Relaxed structures: P-3m1 MgI2(0001) on R-3m RbHoSe2(0001)

2 cells of MgI2(0001) on 2 of RbHoSe2(0001), with [11-20] along [11-20]; the film is strained by +0.5% and +0.5% in the plane and −0.1% along its normal. The learned potential PET-MAD placed the film on the substrate, for up to three pairs of terminations. DFT then relaxed up to 6 Å on each side of the interface, with the rest of the substrate held and the rest of the film rigid, and the same atoms of each slab alone.

The interface (6 Ho, 12 I, 6 Mg, 6 Rb and 12 Se atoms), relaxed in r2SCAN+rVV10:
42
Lattice="-2.0881 3.6167 0 -6.2643 -3.6167 0 0 0 57.6" pbc="T T F"
Rb -4.193 -0.014 7.266
Se -6.276 -1.213 9.388
Se -4.167 2.416 9.383
Ho -2.076 1.21 10.948
Ho -4.196 -2.423 10.957
Se -4.176 0 12.531
Se 0 0 12.531
Rb -6.264 -1.206 14.929
Rb -2.088 -1.206 14.929
Se -4.176 -2.411 17.326
Se -2.088 1.206 17.326
Ho -4.176 0 18.878
Ho 0 0 18.878
Se -6.264 -1.206 20.43
Se -2.088 -1.206 20.43
Rb -4.176 -2.411 22.827
Rb -2.088 1.206 22.827
Se -6.261 -3.612 25.213
Se -4.181 0 25.226
Ho -6.286 -1.215 26.768
Ho -2.069 -1.191 26.769
Se -4.196 -2.418 28.308
Se -2.07 1.219 28.323
Rb -4.178 0.005 30.362
I -4.164 -2.383 33.411
I -2.048 1.251 33.389
Mg -6.249 -1.175 35.093
Mg -2.052 -1.162 35.055
I -6.241 -3.581 36.74
I -4.148 0.039 36.723
I -4.145 -2.364 40.272
I -2.057 1.253 40.272
Mg -6.236 -1.158 41.932
Mg -2.059 -1.158 41.932
I -6.235 -3.569 43.591
I -4.147 0.048 43.591
I -4.137 -2.362 47.111
I -2.049 1.255 47.111
Mg -6.226 -1.155 48.765
Mg -2.05 -1.155 48.765
I -6.228 -3.568 50.411
I -4.139 0.049 50.411

The strained slab of P-3m1 MgI2(0001) alone (12 I and 6 Mg atoms), relaxed in r2SCAN+rVV10:
18
Lattice="-2.0881 3.6167 0 -6.2643 -3.6167 0 0 0 30.24" pbc="T T F"
I -4.144 -2.359 6.639
I -2.058 1.259 6.64
Mg -6.233 -1.151 8.29
Mg -2.058 -1.149 8.289
I -6.235 -3.568 9.945
I -4.144 0.054 9.943
I -4.142 -2.355 13.462
I -2.054 1.262 13.462
Mg -6.232 -1.149 15.123
Mg -2.056 -1.149 15.123
I -6.232 -3.56 16.781
I -4.144 0.057 16.781
I -4.133 -2.353 20.301
I -2.045 1.264 20.301
Mg -6.223 -1.146 21.955
Mg -2.047 -1.146 21.955
I -6.224 -3.559 23.601
I -4.136 0.058 23.601
